Relaxed crystal structures

CoIr2S4 (Fd-3m), relaxed in r2SCAN:
{"group": "Fd-3m", "origin": 2, "cell": {"a": 9.886}, "sites": [["Co", "8a", 0.125, 0.125, 0.125], ["Ir", "16d", 0.5, 0.5, 0.5], ["S", "32e", 0.2605, 0.2605, 0.2605]]}

FeRh2S4 (Fd-3m), relaxed in r2SCAN:
{"group": "Fd-3m", "origin": 2, "cell": {"a": 9.877}, "sites": [["Fe", "8a", 0.125, 0.125, 0.125], ["Rh", "16d", 0.5, 0.5, 0.5], ["S", "32e", 0.2597, 0.2597, 0.2597]]}

CoRh2Se4 (Fd-3m), relaxed in r2SCAN:
{"group": "Fd-3m", "origin": 2, "cell": {"a": 10.325}, "sites": [["Co", "8a", 0.125, 0.125, 0.125], ["Rh", "16d", 0.5, 0.5, 0.5], ["Se", "32e", 0.2592, 0.2592, 0.2592]]}
